Relaxed structures from a DFT study of P substituting for Ir at the Σ3 (111)[1-10] symmetric tilt grain boundary in CsCl-type IrAl

They can include metastable forms and reference structures, such as a clean host or a free molecule. Learned potentials proposed many of the starting structures, and made any amorphous part.

A periodic cell (Al64Ir63P), relaxed in r2SCAN:
128
Lattice="11.9744 0 0 0 11.9744 0 0 0 11.9744" pbc="T T T"
Ir 0.001 3.006 -0.001
Ir 2.998 2.992 -0.001
Ir 5.988 2.989 -0.001
Ir 8.978 2.991 -0.001
Ir 0 5.983 -0.001
Ir 2.995 5.983 -0.001
Ir 5.987 5.982 -0.001
Ir 8.979 5.982 -0.001
Ir 2.997 8.974 -0.001
Ir 5.987 8.975 -0.001
Ir 8.977 8.972 -0.001
Ir 3.011 11.971 -0.001
Ir 5.988 11.969 -0.001
Al 1.501 1.497 1.5
Al 4.49 1.491 1.494
Al 7.486 1.491 1.494
Al 10.473 1.498 1.5
Al 1.495 4.486 1.494
Al 4.489 4.485 1.495
Al 7.485 4.485 1.495
Al 10.48 4.486 1.494
Al 1.495 7.479 1.493
Al 4.489 7.479 1.495
Al 7.485 7.479 1.495
Al 10.48 7.478 1.494
Al 1.501 10.467 1.5
Al 4.49 10.474 1.494
Al 7.485 10.473 1.494
Al 10.472 10.465 1.502
Ir 0 2.992 2.996
Ir 2.997 2.992 2.996
Ir 5.987 2.988 2.993
Ir 8.978 2.992 2.996
Ir 0 5.982 2.994
Ir 2.994 5.983 2.993
Ir 5.987 5.982 2.991
Ir 8.981 5.982 2.993
Ir 0 8.973 2.996
Ir 2.997 8.973 2.996
Ir 5.987 8.976 2.992
Ir 8.977 8.972 2.996
Ir -0.001 11.97 3.01
Ir 2.997 11.97 2.997
Ir 5.987 11.969 2.994
Ir 8.977 11.969 2.996
Al 1.495 1.491 4.488
Al 4.49 1.492 4.488
Al 7.485 1.492 4.488
Al 10.479 1.491 4.489
Al 1.496 4.485 4.488
Al 4.491 4.487 4.49
Al 7.484 4.487 4.49
Al 10.478 4.485 4.488
Al 1.496 7.479 4.488
Al 4.491 7.478 4.49
Al 7.483 7.477 4.49
Al 10.478 7.479 4.488
Al 1.495 10.473 4.488
Al 4.489 10.472 4.488
Al 7.485 10.472 4.488
Al 10.479 10.473 4.488
Ir 0 2.989 5.987
Ir 2.994 2.988 5.986
Ir 5.987 2.986 5.986
Ir 8.981 2.988 5.987
Ir 0 5.982 5.986
Ir 2.992 5.982 5.986
Ir 5.987 5.982 5.986
Ir 8.983 5.982 5.986
Ir 0 8.975 5.986
Ir 2.993 8.977 5.986
Ir 5.987 8.978 5.986
Ir 8.981 8.976 5.986
Ir 0 11.969 5.987
Ir 2.994 11.97 5.986
Ir 5.987 11.969 5.986
Ir 8.98 11.969 5.986
Al 1.495 1.491 7.485
Al 4.49 1.492 7.484
Al 7.485 1.492 7.484
Al 10.48 1.491 7.485
Al 1.496 4.485 7.484
Al 4.491 4.487 7.483
Al 7.484 4.486 7.483
Al 10.478 4.485 7.484
Al 1.496 7.479 7.484
Al 4.491 7.478 7.483
Al 7.483 7.477 7.482
Al 10.478 7.479 7.484
Al 1.495 10.473 7.484
Al 4.49 10.472 7.484
Al 7.485 10.472 7.484
Al 10.48 10.473 7.484
Ir 0 2.991 8.977
Ir 2.998 2.992 8.977
Ir 5.988 2.988 8.98
Ir 8.978 2.991 8.977
Ir 0 5.982 8.978
Ir 2.994 5.982 8.98
Ir 5.987 5.982 8.982
Ir 8.981 5.982 8.98
Ir 0 8.973 8.976
Ir 2.997 8.972 8.976
Ir 5.987 8.976 8.98
Ir 8.977 8.972 8.976
Ir 0.001 11.968 8.964
Ir 2.998 11.969 8.976
Ir 5.987 11.969 8.979
Ir 8.978 11.969 8.976
Al 1.502 1.498 10.472
Al 4.49 1.491 10.479
Al 7.485 1.49 10.479
Al 10.473 1.498 10.472
Al 1.495 4.486 10.479
Al 4.489 4.485 10.477
Al 7.485 4.485 10.478
Al 10.48 4.486 10.479
Al 1.495 7.478 10.479
Al 4.489 7.479 10.477
Al 7.485 7.479 10.477
Al 10.48 7.478 10.478
Al 1.503 10.466 10.472
Al 4.49 10.473 10.479
Al 7.484 10.473 10.479
Al 10.472 10.465 10.47
Ir -0.001 8.96 11.973
Ir 8.965 11.967 11.973
P 11.971 11.968 11.972

A periodic cell (Al64Ir63P), relaxed in r2SCAN with the first 20 atoms held:
128
Lattice="8.4672 0 0 4.2336 7.3328 0 0 0 28.9184" pbc="T T T"
Al 3.175 0.611 0
Al 7.409 0.611 0
Al 5.292 4.277 0
Al 9.526 4.277 0
Ir 3.175 3.055 1.289
Ir 7.409 3.055 1.289
Ir 5.292 6.722 1.289
Ir 9.526 6.722 1.289
Al 1.058 1.833 1.959
Al 5.292 1.833 1.959
Al 3.175 5.5 1.959
Al 7.409 5.5 1.959
Al 1.058 1.833 26.959
Al 5.292 1.833 26.959
Al 3.175 5.5 26.959
Al 7.409 5.5 26.959
Ir 3.175 3.055 27.63
Ir 7.409 3.055 27.63
Ir 5.292 6.722 27.63
Ir 9.526 6.722 27.63
Ir 3.175 0.611 2.972
Ir 7.408 0.611 2.973
Ir 5.292 4.278 2.972
Ir 9.524 4.277 2.972
Al 3.175 3.056 3.786
Al 7.409 3.056 3.784
Al 5.292 6.722 3.786
Al 9.526 6.722 3.786
Ir 1.059 1.834 4.666
Ir 5.292 1.834 4.666
Ir 3.176 5.5 4.664
Ir 7.409 5.501 4.666
Al 3.176 0.612 5.491
Al 7.41 0.611 5.492
Al 5.291 4.279 5.492
Al 9.528 4.28 5.492
Ir 3.176 3.058 6.383
Ir 7.41 3.057 6.379
Ir 5.292 6.723 6.383
Ir 9.528 6.723 6.383
Al 1.06 1.835 7.232
Al 5.293 1.835 7.231
Al 3.177 5.502 7.227
Al 7.41 5.502 7.232
Ir 3.176 0.613 8.08
Ir 7.41 0.614 8.092
Ir 5.295 4.279 8.092
Ir 9.526 4.279 8.092
Al 3.177 3.054 8.975
Al 7.411 3.058 8.964
Al 5.298 6.726 8.976
Al 9.524 6.726 8.975
Ir 1.07 1.829 9.813
Ir 5.284 1.829 9.811
Ir 3.179 5.503 9.801
Ir 7.41 5.514 9.813
Al 3.179 0.615 10.679
Al 7.412 0.608 10.673
Al 5.29 4.283 10.672
Al 9.531 4.282 10.671
Ir 3.176 3.025 11.526
Ir 7.409 3.057 11.474
Ir 5.329 6.744 11.533
Ir 9.498 6.74 11.527
Al 5.347 1.866 12.459
Al 9.47 1.87 12.461
Al 7.412 5.434 12.46
Al 3.178 5.502 12.492
Ir 7.408 0.598 13.155
Ir 5.279 4.285 13.154
Ir 9.543 4.288 13.156
P 3.167 0.606 13.344
Al 7.411 3.057 14.488
Al 3.181 3.283 14.563
Al 5.094 6.607 14.561
Al 9.727 6.611 14.563
Ir 3.18 0.612 15.592
Ir 7.415 0.62 15.783
Ir 5.304 4.277 15.783
Ir 9.526 4.277 15.781
Al 1.075 1.829 16.397
Al 5.286 1.829 16.395
Al 7.414 5.514 16.398
Al 3.181 5.502 16.483
Ir 3.181 3.04 17.409
Ir 7.414 3.057 17.424
Ir 5.312 6.732 17.41
Ir 9.516 6.732 17.409
Al 3.18 0.613 18.21
Al 7.414 0.623 18.258
Al 5.306 4.274 18.258
Al 9.522 4.274 18.257
Ir 1.071 1.831 19.114
Ir 5.289 1.83 19.113
Ir 3.18 5.501 19.119
Ir 7.414 5.51 19.114
Al 3.18 3.053 19.949
Al 7.413 3.057 19.943
Al 5.3 6.725 19.949
Al 9.527 6.725 19.949
Ir 3.179 0.612 20.833
Ir 7.413 0.612 20.834
Ir 5.295 4.279 20.834
Ir 9.53 4.279 20.834
Al 1.063 1.834 21.686
Al 5.295 1.834 21.686
Al 3.179 5.501 21.695
Al 7.412 5.502 21.686
Ir 3.178 3.057 22.539
Ir 7.412 3.056 22.537
Ir 5.295 6.722 22.539
Ir 9.529 6.722 22.539
Al 3.178 0.612 23.425
Al 7.411 0.612 23.428
Al 5.295 4.278 23.428
Al 9.528 4.278 23.428
Ir 1.06 1.834 24.255
Ir 5.294 1.834 24.255
Ir 3.177 5.5 24.258
Ir 7.411 5.5 24.255
Al 3.177 3.056 25.133
Al 7.41 3.056 25.132
Al 5.294 6.722 25.133
Al 9.527 6.722 25.133
Ir 3.176 0.611 25.948
Ir 7.409 0.611 25.949
Ir 5.293 4.277 25.949
Ir 9.526 4.277 25.95

A periodic cell (Al64Ir63P), relaxed in r2SCAN with the first 20 atoms held:
128
Lattice="8.4672 0 0 4.2336 7.3328 0 0 0 28.9184" pbc="T T T"
Al 3.175 0.611 0
Al 7.409 0.611 0
Al 5.292 4.277 0
Al 9.526 4.277 0
Ir 3.175 3.055 1.289
Ir 7.409 3.055 1.289
Ir 5.292 6.722 1.289
Ir 9.526 6.722 1.289
Al 1.058 1.833 1.959
Al 5.292 1.833 1.959
Al 3.175 5.5 1.959
Al 7.409 5.5 1.959
Al 1.058 1.833 26.959
Al 5.292 1.833 26.959
Al 3.175 5.5 26.959
Al 7.409 5.5 26.959
Ir 3.175 3.055 27.63
Ir 7.409 3.055 27.63
Ir 5.292 6.722 27.63
Ir 9.526 6.722 27.63
Ir 3.176 0.614 2.954
Ir 7.409 0.611 2.954
Ir 5.29 4.277 2.953
Ir 9.528 4.277 2.954
Al 3.176 3.056 3.784
Al 7.41 3.059 3.774
Al 5.296 6.721 3.774
Al 9.524 6.721 3.774
Ir 1.06 1.834 4.64
Ir 5.293 1.834 4.641
Ir 3.177 5.5 4.641
Ir 7.41 5.5 4.634
Al 3.177 0.614 5.474
Al 7.41 0.612 5.466
Al 5.292 4.278 5.475
Al 9.529 4.278 5.474
Ir 7.411 3.071 6.343
Ir 5.307 6.716 6.343
Ir 9.515 6.716 6.344
Ir 3.177 3.057 6.37
Al 1.058 1.833 7.196
Al 5.298 1.833 7.196
Al 3.178 5.505 7.196
Al 7.411 5.501 7.217
Ir 7.412 0.613 8.004
Ir 3.178 0.619 8.055
Ir 5.29 4.276 8.056
Ir 9.533 4.276 8.055
Al 7.412 3.062 8.927
Al 5.299 6.721 8.927
Al 9.524 6.721 8.928
Al 3.179 3.057 9.071
Ir 5.312 1.827 9.739
Ir 9.513 1.826 9.739
Ir 11.646 5.52 9.739
Ir 7.412 5.502 9.782
Al 7.413 0.614 10.62
Al 3.179 0.705 10.645
Al 5.217 4.234 10.646
Al 9.609 4.234 10.645
Ir 7.413 3.07 11.454
Ir 5.306 6.718 11.454
Ir 9.52 6.718 11.454
Al 5.361 1.798 12.369
Al 9.466 1.799 12.368
Al 11.646 5.577 12.369
Al 7.414 5.503 12.464
P 3.179 3.058 12.775
Ir 3.181 0.623 13.142
Ir 5.287 4.275 13.145
Ir 9.539 4.276 13.142
Ir 7.415 0.615 13.173
Al 7.417 3.096 14.483
Al 5.332 6.708 14.483
Al 9.497 6.705 14.482
Al 3.177 3.057 15.032
Ir 7.413 0.613 15.738
Ir 3.179 0.597 15.793
Ir 5.31 4.288 15.791
Ir 9.516 4.288 15.793
Al 5.314 1.825 16.454
Al 9.512 1.826 16.453
Al 7.413 5.502 16.458
Al 11.646 5.522 16.454
Ir 3.18 3.058 17.528
Ir 7.413 3.051 17.455
Ir 5.29 6.728 17.455
Ir 9.536 6.728 17.455
Al 3.179 0.606 18.28
Al 7.413 0.613 18.262
Al 5.302 4.283 18.28
Al 9.523 4.284 18.28
Ir 7.412 5.502 19.15
Ir 1.062 1.835 19.154
Ir 5.296 1.835 19.154
Ir 3.179 5.503 19.154
Al 3.179 3.057 20.021
Al 7.412 3.054 19.976
Al 5.292 6.725 19.976
Al 9.532 6.726 19.976
Ir 3.178 0.61 20.867
Ir 7.412 0.613 20.86
Ir 5.298 4.281 20.867
Ir 9.526 4.281 20.866
Al 1.059 1.833 21.713
Al 5.297 1.834 21.713
Al 3.178 5.504 21.713
Al 7.411 5.501 21.714
Ir 3.178 3.057 22.571
Ir 7.411 3.057 22.562
Ir 5.295 6.723 22.563
Ir 9.528 6.723 22.563
Al 3.177 0.611 23.448
Al 7.411 0.612 23.444
Al 5.295 4.279 23.448
Al 9.527 4.279 23.448
Ir 1.06 1.834 24.273
Ir 5.294 1.834 24.273
Ir 3.177 5.501 24.273
Ir 7.41 5.5 24.273
Al 3.177 3.056 25.148
Al 7.41 3.056 25.144
Al 5.293 6.723 25.144
Al 9.527 6.723 25.144
Ir 3.176 0.611 25.961
Ir 7.409 0.611 25.959
Ir 5.293 4.278 25.961
Ir 9.526 4.278 25.961

A slab (Al64Ir63P), relaxed in r2SCAN with the first 20 atoms held:
128
Lattice="8.4672 0 0 4.2336 7.3328 0 0 0 40.12" pbc="T T F"
Al 5.289 1.839 17.598
Al 9.523 1.839 17.598
Al 7.406 5.506 17.598
Al 11.639 5.506 17.598
Ir 3.172 3.061 18.259
Ir 7.406 3.061 18.259
Ir 5.289 6.728 18.259
Ir 9.523 6.728 18.259
Al 3.172 0.617 19.563
Al 7.406 0.617 19.563
Al 5.289 4.283 19.563
Al 9.523 4.283 19.563
Ir 3.172 3.061 20.841
Ir 7.406 3.061 20.841
Ir 5.289 6.728 20.841
Ir 9.523 6.728 20.841
Al 5.289 1.839 21.519
Al 9.523 1.839 21.519
Al 7.406 5.506 21.519
Al 11.639 5.506 21.519
P 3.171 3.059 6.002
Ir 3.173 0.802 6.443
Ir 5.127 4.187 6.442
Ir 9.683 4.189 6.442
Ir 7.406 0.615 6.524
Al 7.405 5.506 7.083
Al 5.316 1.822 7.156
Al 9.496 1.822 7.154
Al 11.639 5.534 7.156
Ir 7.406 3.119 8.037
Ir 5.338 6.699 8.036
Ir 9.472 6.698 8.037
Al 7.405 0.617 8.905
Al 3.172 0.728 8.855
Al 5.191 4.227 8.855
Al 9.62 4.226 8.855
Ir 5.301 1.832 9.785
Ir 9.51 1.832 9.785
Ir 7.405 5.505 9.755
Ir 11.639 5.518 9.785
Al 3.172 3.06 10.454
Al 7.406 3.072 10.568
Al 5.299 6.721 10.568
Al 9.512 6.721 10.568
Ir 3.172 0.623 11.474
Ir 7.406 0.616 11.522
Ir 5.283 4.28 11.474
Ir 9.528 4.28 11.474
Al 5.292 1.837 12.331
Al 9.519 1.837 12.331
Al 7.406 5.505 12.308
Al 11.639 5.509 12.331
Ir 3.172 3.061 13.166
Ir 7.406 3.073 13.185
Ir 5.3 6.721 13.185
Ir 9.511 6.721 13.185
Al 3.172 0.618 14.057
Al 7.406 0.617 14.065
Al 5.288 4.282 14.057
Al 9.524 4.282 14.057
Ir 5.289 1.839 14.896
Ir 9.522 1.839 14.896
Ir 7.406 5.506 14.9
Ir 11.639 5.506 14.896
Al 3.172 3.061 15.755
Al 7.406 3.064 15.763
Al 5.291 6.726 15.763
Al 9.52 6.726 15.763
Ir 3.172 0.62 16.586
Ir 7.406 0.618 16.585
Ir 5.287 4.283 16.586
Ir 9.524 4.283 16.586
Ir 3.172 0.617 22.522
Ir 7.406 0.617 22.522
Ir 5.289 4.283 22.522
Ir 9.523 4.283 22.522
Al 3.172 3.06 23.339
Al 7.406 3.06 23.339
Al 5.289 6.726 23.339
Al 9.523 6.726 23.339
Ir 5.289 1.838 24.214
Ir 9.523 1.838 24.214
Ir 7.406 5.504 24.214
Ir 11.639 5.504 24.214
Al 3.172 0.615 25.048
Al 7.406 0.615 25.048
Al 5.289 4.281 25.048
Al 9.523 4.281 25.048
Ir 3.172 3.059 25.925
Ir 7.406 3.059 25.925
Ir 5.289 6.725 25.925
Ir 9.523 6.725 25.925
Al 5.289 1.836 26.792
Al 9.523 1.836 26.792
Al 7.406 5.502 26.792
Al 11.639 5.502 26.792
Ir 3.172 0.613 27.633
Ir 7.406 0.613 27.633
Ir 5.289 4.279 27.633
Ir 9.523 4.279 27.633
Al 3.172 3.057 28.51
Al 7.406 3.057 28.51
Al 5.289 6.723 28.51
Al 9.523 6.723 28.51
Ir 5.289 1.834 29.348
Ir 9.523 1.834 29.348
Ir 7.406 5.5 29.348
Ir 11.639 5.5 29.348
Al 3.172 0.612 30.261
Al 7.406 0.612 30.261
Al 5.289 4.279 30.261
Al 9.523 4.279 30.261
Ir 3.172 3.056 31.019
Ir 7.406 3.056 31.019
Ir 5.289 6.722 31.019
Ir 9.523 6.722 31.019
Al 5.289 1.835 32.159
Al 9.523 1.835 32.159
Al 7.406 5.502 32.159
Al 11.639 5.502 32.159
Ir 3.172 0.614 32.749
Ir 7.406 0.614 32.749
Ir 5.289 4.28 32.749
Ir 9.523 4.28 32.749
Al 3.172 3.054 33.624
Al 7.406 3.054 33.625
Al 5.289 6.721 33.625
Al 9.523 6.721 33.625

A slab (Al64Ir63P), relaxed in r2SCAN with the first 20 atoms held:
128
Lattice="8.4672 0 0 4.2336 7.3328 0 0 0 40.12" pbc="T T F"
Al 5.289 1.839 17.598
Al 9.523 1.839 17.598
Al 7.406 5.506 17.598
Al 11.639 5.506 17.598
Ir 3.172 3.061 18.259
Ir 7.406 3.061 18.259
Ir 5.289 6.728 18.259
Ir 9.523 6.728 18.259
Al 3.172 0.617 19.563
Al 7.406 0.617 19.563
Al 5.289 4.283 19.563
Al 9.523 4.283 19.563
Ir 3.172 3.061 20.841
Ir 7.406 3.061 20.841
Ir 5.289 6.728 20.841
Ir 9.523 6.728 20.841
Al 5.289 1.839 21.519
Al 9.523 1.839 21.519
Al 7.406 5.506 21.519
Al 11.639 5.506 21.519
Ir 7.406 0.646 6.524
Ir 5.314 4.269 6.526
Ir 9.497 4.269 6.526
Al 11.639 5.505 7.024
Al 1.082 1.823 7.105
Al 5.262 1.823 7.105
Al 7.406 5.537 7.103
Ir 3.172 3.035 8.037
Ir 5.31 6.739 8.039
Ir 9.502 6.739 8.039
Ir 7.406 3.061 8.083
Al 3.172 0.616 8.681
Al 7.406 0.616 8.902
Al 5.288 4.282 8.903
Al 9.523 4.282 8.903
Ir 1.066 1.832 9.766
Ir 5.278 1.832 9.766
Ir 7.406 5.518 9.765
Ir 11.639 5.504 9.799
Al 3.172 3.053 10.56
Al 7.406 3.06 10.573
Al 5.294 6.73 10.56
Al 9.517 6.73 10.56
Ir 3.172 0.616 11.464
Ir 7.406 0.622 11.488
Ir 5.294 4.279 11.488
Ir 9.517 4.279 11.488
Al 5.285 1.836 12.32
Al 9.526 1.836 12.32
Al 7.406 5.509 12.32
Al 11.639 5.504 12.33
Ir 3.172 3.062 13.176
Ir 7.406 3.06 13.187
Ir 5.287 6.726 13.176
Ir 9.524 6.726 13.176
Al 3.172 0.616 14.047
Al 7.406 0.618 14.063
Al 5.29 4.282 14.063
Al 9.522 4.282 14.063
Ir 5.288 1.838 14.893
Ir 9.524 1.838 14.893
Ir 7.406 5.507 14.893
Ir 11.639 5.505 14.895
Al 3.172 3.06 15.762
Al 7.406 3.061 15.764
Al 5.29 6.728 15.762
Al 9.522 6.728 15.762
Ir 3.172 0.618 16.582
Ir 7.406 0.617 16.585
Ir 5.289 4.284 16.585
Ir 9.523 4.284 16.585
Ir 3.172 0.616 22.522
Ir 7.406 0.616 22.523
Ir 5.289 4.283 22.522
Ir 9.523 4.283 22.522
Al 3.172 3.059 23.338
Al 7.406 3.058 23.338
Al 5.289 6.725 23.339
Al 9.523 6.725 23.339
Ir 5.29 1.836 24.216
Ir 9.523 1.836 24.216
Ir 7.406 5.502 24.215
Ir 11.64 5.502 24.215
Al 3.172 0.612 25.044
Al 7.406 0.612 25.049
Al 5.289 4.28 25.047
Al 9.523 4.28 25.047
Ir 3.172 3.056 25.928
Ir 7.406 3.056 25.929
Ir 5.29 6.722 25.929
Ir 9.522 6.722 25.929
Al 5.291 1.831 26.789
Al 9.521 1.831 26.789
Al 7.406 5.499 26.788
Al 11.64 5.5 26.787
Ir 3.172 0.608 27.631
Ir 7.406 0.603 27.638
Ir 5.29 4.277 27.639
Ir 9.523 4.277 27.639
Al 7.406 3.048 28.506
Al 3.173 3.052 28.502
Al 5.29 6.72 28.52
Al 9.522 6.72 28.52
Ir 5.294 1.826 29.349
Ir 9.518 1.826 29.349
Ir 7.406 5.493 29.358
Ir 11.64 5.498 29.36
Al 3.173 0.613 30.221
Al 7.406 0.608 30.268
Al 5.286 4.275 30.256
Al 9.527 4.275 30.256
Ir 3.173 3.032 31.011
Ir 7.406 3.047 31.024
Ir 5.313 6.735 31.059
Ir 9.499 6.735 31.059
Al 5.304 1.837 32.149
Al 9.508 1.837 32.149
Al 3.173 5.491 32.076
Al 7.406 5.508 32.101
Ir 5.3 4.279 32.744
Ir 9.512 4.279 32.744
Ir 7.406 0.588 32.776
Ir 3.173 0.696 32.784
Al 7.406 3.018 33.603
Al 3.173 3.163 33.584
Al 5.171 6.652 33.705
Al 9.642 6.652 33.705
P 7.406 6.87 34.756

A slab (Al64Ir63P), relaxed in r2SCAN with the first 20 atoms held:
128
Lattice="8.4672 0 0 4.2336 7.3328 0 0 0 40.12" pbc="T T F"
Al 5.289 1.839 17.598
Al 9.523 1.839 17.598
Al 7.406 5.506 17.598
Al 11.639 5.506 17.598
Ir 3.172 3.061 18.259
Ir 7.406 3.061 18.259
Ir 5.289 6.728 18.259
Ir 9.523 6.728 18.259
Al 3.172 0.617 19.563
Al 7.406 0.617 19.563
Al 5.289 4.283 19.563
Al 9.523 4.283 19.563
Ir 3.172 3.061 20.841
Ir 7.406 3.061 20.841
Ir 5.289 6.728 20.841
Ir 9.523 6.728 20.841
Al 5.289 1.839 21.519
Al 9.523 1.839 21.519
Al 7.406 5.506 21.519
Al 11.639 5.506 21.519
Ir 7.405 0.622 6.49
Ir 5.288 4.279 6.492
Ir 9.523 4.279 6.492
P 3.171 0.607 6.586
Al 11.639 5.507 7.009
Al 5.389 1.896 7.076
Al 9.421 1.896 7.076
Al 7.405 5.383 7.075
Ir 3.172 2.923 7.996
Ir 5.408 6.795 7.995
Ir 9.403 6.795 7.995
Ir 7.405 3.06 8.098
Al 7.405 0.597 8.861
Al 5.273 4.291 8.862
Al 9.537 4.291 8.862
Al 3.172 0.616 9.021
Ir 11.639 5.504 9.686
Ir 5.292 1.839 9.764
Ir 9.519 1.839 9.764
Ir 7.405 5.501 9.764
Al 3.172 3.062 10.555
Al 7.405 3.06 10.589
Al 5.287 6.726 10.555
Al 9.524 6.726 10.555
Ir 3.172 0.616 11.512
Ir 7.405 0.607 11.463
Ir 5.281 4.287 11.463
Ir 9.53 4.287 11.463
Al 5.291 1.84 12.325
Al 9.52 1.84 12.325
Al 7.405 5.501 12.325
Al 11.639 5.505 12.308
Ir 3.172 3.064 13.171
Ir 7.406 3.061 13.174
Ir 5.286 6.726 13.171
Ir 9.525 6.726 13.171
Al 3.172 0.617 14.077
Al 7.406 0.614 14.058
Al 5.286 4.285 14.058
Al 9.525 4.285 14.058
Ir 5.291 1.84 14.889
Ir 9.521 1.84 14.889
Ir 7.406 5.504 14.889
Ir 11.639 5.506 14.885
Al 3.172 3.062 15.763
Al 7.406 3.061 15.767
Al 5.288 6.727 15.763
Al 9.524 6.727 15.763
Ir 3.172 0.618 16.585
Ir 7.406 0.618 16.579
Ir 5.289 4.284 16.58
Ir 9.523 4.284 16.58
Ir 3.172 0.617 22.521
Ir 7.406 0.617 22.522
Ir 5.289 4.283 22.521
Ir 9.523 4.283 22.521
Al 3.172 3.06 23.339
Al 7.406 3.06 23.339
Al 5.289 6.726 23.339
Al 9.523 6.726 23.339
Ir 5.289 1.838 24.214
Ir 9.523 1.838 24.214
Ir 7.406 5.504 24.214
Ir 11.64 5.504 24.214
Al 3.172 0.615 25.048
Al 7.406 0.615 25.048
Al 5.289 4.281 25.048
Al 9.523 4.281 25.048
Ir 3.172 3.059 25.925
Ir 7.406 3.059 25.925
Ir 5.289 6.725 25.925
Ir 9.523 6.725 25.925
Al 5.289 1.836 26.792
Al 9.523 1.836 26.792
Al 7.406 5.502 26.792
Al 11.64 5.503 26.792
Ir 3.172 0.613 27.633
Ir 7.406 0.613 27.633
Ir 5.289 4.28 27.633
Ir 9.523 4.28 27.633
Al 3.173 3.057 28.51
Al 7.406 3.057 28.51
Al 5.289 6.724 28.51
Al 9.523 6.724 28.51
Ir 5.289 1.834 29.348
Ir 9.523 1.834 29.348
Ir 7.406 5.5 29.348
Ir 11.64 5.5 29.348
Al 3.173 0.613 30.261
Al 7.406 0.613 30.261
Al 5.289 4.279 30.261
Al 9.523 4.279 30.261
Ir 3.173 3.056 31.019
Ir 7.406 3.056 31.019
Ir 5.289 6.723 31.019
Ir 9.523 6.723 31.019
Al 5.29 1.836 32.159
Al 9.523 1.836 32.159
Al 7.406 5.502 32.159
Al 11.64 5.502 32.159
Ir 3.173 0.614 32.749
Ir 7.406 0.614 32.75
Ir 5.29 4.281 32.749
Ir 9.523 4.281 32.75
Al 3.173 3.055 33.624
Al 7.406 3.055 33.624
Al 5.29 6.721 33.624
Al 9.523 6.722 33.624
